Relaxed surfaces of KTiO2 (R-3m)

Miller indices refer to the conventional cell with roughly a = 3.1 Å, c = 18.3 Å. A slab's termination, or an adsorbate's site, needn't be the most stable one. Unless it was free, the lattice is the bulk crystal's, which may come from another functional.

A (0001) slab (4 K, 8 O and 4 Ti atoms), relaxed in RPBE:
16
Lattice="3.1599 0 0 0 5.473 0 0 0 27.9099" pbc="T T F"
K 0 0.036 7.809
O 1.58 4.594 9.824
O 0 1.795 9.887
Ti 0 3.637 10.819
Ti 1.58 0.925 10.875
O 1.58 2.749 11.937
O 0 5.461 11.95
K 0 1.824 13.955
K 1.58 4.561 13.955
O 1.58 0.9 15.972
O 0 3.661 15.959
Ti 1.58 2.724 17.035
Ti 0 0.012 17.09
O 0 1.854 18.023
O 1.58 4.528 18.086
K 0 3.613 20.101

A (0001) slab with H added as an adsorbate (1 H, 8 K, 16 O and 8 Ti atoms, net moment 0.2 μB), relaxed in RPBE with the first 22 atoms held:
33
Lattice="3.1599 5.473 0 -3.1599 5.473 0 0 0 27.9099" pbc="T T F"
K 0 0.036 6.559
K 0 5.509 6.559
O 0 1.795 8.637
O -1.58 4.594 8.574
O 1.58 4.594 8.574
O 0 7.268 8.637
Ti 0 3.637 9.569
Ti -1.58 6.398 9.625
Ti 1.58 6.398 9.625
Ti 0 9.11 9.569
O -1.58 2.749 10.687
O 1.58 2.749 10.687
O 0 5.461 10.7
O 0 10.934 10.7
K 0 1.824 12.705
K -1.58 4.561 12.705
K 1.58 4.561 12.705
K 0 7.297 12.705
O 0 3.661 14.709
O -1.58 6.373 14.722
O 1.58 6.373 14.722
O 0 9.134 14.709
Ti -0.002 0.01 15.844
Ti 0.002 5.483 15.845
Ti -1.58 8.201 15.79
Ti 1.58 8.201 15.796
O 0.006 1.852 16.756
O -1.58 4.533 16.823
O 1.58 4.518 16.787
O -0.006 7.326 16.756
K -0.01 3.642 18.989
K 0.009 9.128 18.989
H 1.575 5.087 20.273

A (0001) slab with H added as an adsorbate (1 H, 8 K, 16 O and 8 Ti atoms, net moment 0.2 μB), relaxed in RPBE with the first 22 atoms held:
33
Lattice="3.1599 5.473 0 -3.1599 5.473 0 0 0 27.9099" pbc="T T F"
K 0 0.036 6.559
K 0 5.509 6.559
O 0 1.795 8.637
O -1.58 4.594 8.574
O 1.58 4.594 8.574
O 0 7.268 8.637
Ti 0 3.637 9.569
Ti -1.58 6.398 9.625
Ti 1.58 6.398 9.625
Ti 0 9.11 9.569
O -1.58 2.749 10.687
O 1.58 2.749 10.687
O 0 5.461 10.7
O 0 10.934 10.7
K 0 1.824 12.705
K -1.58 4.561 12.705
K 1.58 4.561 12.705
K 0 7.297 12.705
O 0 3.661 14.709
O -1.58 6.373 14.722
O 1.58 6.373 14.722
O 0 9.134 14.709
Ti 0 5.476 15.834
Ti -1.571 8.204 15.835
Ti 1.573 8.205 15.829
Ti -0.002 10.937 15.768
O 0.005 7.305 16.73
O -0.012 1.843 16.78
O -1.57 4.547 16.807
O 1.569 4.558 16.811
K 0.048 3.637 18.97
K -3.103 5.463 19.079
H -1.883 7.32 20.264

A (0001) slab (8 K, 16 O and 8 Ti atoms, net moment 0.1 μB), relaxed in RPBE with the first 22 atoms held:
32
Lattice="3.1599 5.473 0 -3.1599 5.473 0 0 0 27.9099" pbc="T T F"
K 0 0.036 6.559
K 0 5.509 6.559
O 0 1.795 8.637
O -1.58 4.594 8.574
O 1.58 4.594 8.574
O 0 7.268 8.637
Ti 0 3.637 9.569
Ti -1.58 6.398 9.625
Ti 1.58 6.398 9.625
Ti 0 9.11 9.569
O -1.58 2.749 10.687
O 1.58 2.749 10.687
O 0 5.461 10.7
O 0 10.934 10.7
K 0 1.824 12.705
K -1.58 4.561 12.705
K 1.58 4.561 12.705
K 0 7.297 12.705
O 0 3.661 14.709
O -1.58 6.373 14.722
O 1.58 6.373 14.722
O 0 9.134 14.709
Ti 0.001 5.478 15.83
Ti -1.567 8.203 15.827
Ti 1.571 8.203 15.832
Ti -0.001 10.938 15.759
O 0 7.304 16.745
O -0.001 1.842 16.81
O -1.57 4.554 16.822
O 1.571 4.555 16.82
K 0.01 3.641 18.884
K -3.148 5.467 18.986

A (0001) slab with OH added as an adsorbate (1 H, 8 K, 17 O and 8 Ti atoms, net moment 0.2 μB), relaxed in RPBE with the first 22 atoms held:
34
Lattice="3.1599 5.473 0 -3.1599 5.473 0 0 0 27.9099" pbc="T T F"
K 0 0.036 6.559
K 0 5.509 6.559
O 0 1.795 8.637
O -1.58 4.594 8.574
O 1.58 4.594 8.574
O 0 7.268 8.637
Ti 0 3.637 9.569
Ti -1.58 6.398 9.625
Ti 1.58 6.398 9.625
Ti 0 9.11 9.569
O -1.58 2.749 10.687
O 1.58 2.749 10.687
O 0 5.461 10.7
O 0 10.934 10.7
K 0 1.824 12.705
K -1.58 4.561 12.705
K 1.58 4.561 12.705
K 0 7.297 12.705
O 0 3.661 14.709
O -1.58 6.373 14.722
O 1.58 6.373 14.722
O 0 9.134 14.709
Ti 0 0.008 15.846
Ti 0 5.48 15.845
Ti -1.58 8.199 15.795
Ti 1.58 8.202 15.787
O -0.006 1.85 16.75
O 0.006 7.322 16.749
O -1.58 4.532 16.804
O 1.58 4.531 16.818
K -0.009 3.575 18.991
K 0.01 9.027 18.99
O -1.585 7.983 20.542
H -1.587 7.736 21.476

A (0001) slab (8 K, 16 O and 8 Ti atoms), relaxed in RPBE with the first 22 atoms held:
32
Lattice="3.1599 5.473 0 -3.1599 5.473 0 0 0 27.9099" pbc="T T F"
K 0 0.036 6.559
K 0 5.509 6.559
O 0 1.795 8.637
O -1.58 4.594 8.574
O 1.58 4.594 8.574
O 0 7.268 8.637
Ti 0 3.637 9.569
Ti -1.58 6.398 9.625
Ti 1.58 6.398 9.625
Ti 0 9.11 9.569
O -1.58 2.749 10.687
O 1.58 2.749 10.687
O 0 5.461 10.7
O 0 10.934 10.7
K 0 1.824 12.705
K -1.58 4.561 12.705
K 1.58 4.561 12.705
K 0 7.297 12.705
O 0 3.661 14.709
O -1.58 6.373 14.722
O 1.58 6.373 14.722
O 0 9.134 14.709
Ti 0 0.011 15.843
Ti 0 5.483 15.841
Ti -1.58 8.197 15.784
Ti 1.58 8.197 15.784
O 0 1.855 16.771
O -1.581 4.527 16.833
O 1.581 4.526 16.834
O 0 7.326 16.769
K -0.001 3.628 18.862
K 0.001 9.059 18.861

A (0001) slab with OH added as an adsorbate (1 H, 8 K, 17 O and 8 Ti atoms, net moment 0.2 μB), relaxed in RPBE with the first 22 atoms held:
34
Lattice="3.1599 5.473 0 -3.1599 5.473 0 0 0 27.9099" pbc="T T F"
K 0 0.036 6.559
K 0 5.509 6.559
O 0 1.795 8.637
O -1.58 4.594 8.574
O 1.58 4.594 8.574
O 0 7.268 8.637
Ti 0 3.637 9.569
Ti -1.58 6.398 9.625
Ti 1.58 6.398 9.625
Ti 0 9.11 9.569
O -1.58 2.749 10.687
O 1.58 2.749 10.687
O 0 5.461 10.7
O 0 10.934 10.7
K 0 1.824 12.705
K -1.58 4.561 12.705
K 1.58 4.561 12.705
K 0 7.297 12.705
O 0 3.661 14.709
O -1.58 6.373 14.722
O 1.58 6.373 14.722
O 0 9.134 14.709
Ti 1.572 2.733 15.829
Ti -0.016 5.472 15.826
Ti 3.143 5.459 15.77
Ti 1.56 8.205 15.84
O 0.008 7.31 16.736
O 0 1.849 16.798
O -1.57 4.543 16.789
O 1.583 4.555 16.803
K 0.085 3.78 18.999
K -3.029 5.613 19.094
H -0.326 6.642 19.085
O -0.61 6.129 19.863

A (0001) slab with OH added as an adsorbate (1 H, 8 K, 17 O and 8 Ti atoms, net moment 0.2 μB), relaxed in RPBE with the first 22 atoms held:
34
Lattice="3.1599 5.473 0 -3.1599 5.473 0 0 0 27.9099" pbc="T T F"
K 0 0.036 6.559
K 0 5.509 6.559
O 0 1.795 8.637
O -1.58 4.594 8.574
O 1.58 4.594 8.574
O 0 7.268 8.637
Ti 0 3.637 9.569
Ti -1.58 6.398 9.625
Ti 1.58 6.398 9.625
Ti 0 9.11 9.569
O -1.58 2.749 10.687
O 1.58 2.749 10.687
O 0 5.461 10.7
O 0 10.934 10.7
K 0 1.824 12.705
K -1.58 4.561 12.705
K 1.58 4.561 12.705
K 0 7.297 12.705
O 0 3.661 14.709
O -1.58 6.373 14.722
O 1.58 6.373 14.722
O 0 9.134 14.709
Ti 0.005 5.452 15.826
Ti -1.564 8.187 15.835
Ti 1.574 8.188 15.836
Ti 0.005 10.923 15.768
O 0.004 7.32 16.737
O -0.004 1.855 16.782
O -1.57 4.563 16.806
O 1.573 4.568 16.806
K 0.07 3.638 18.97
K -3.078 5.494 19.073
O 1.038 1.87 20.458
H -1.894 7.355 21.398
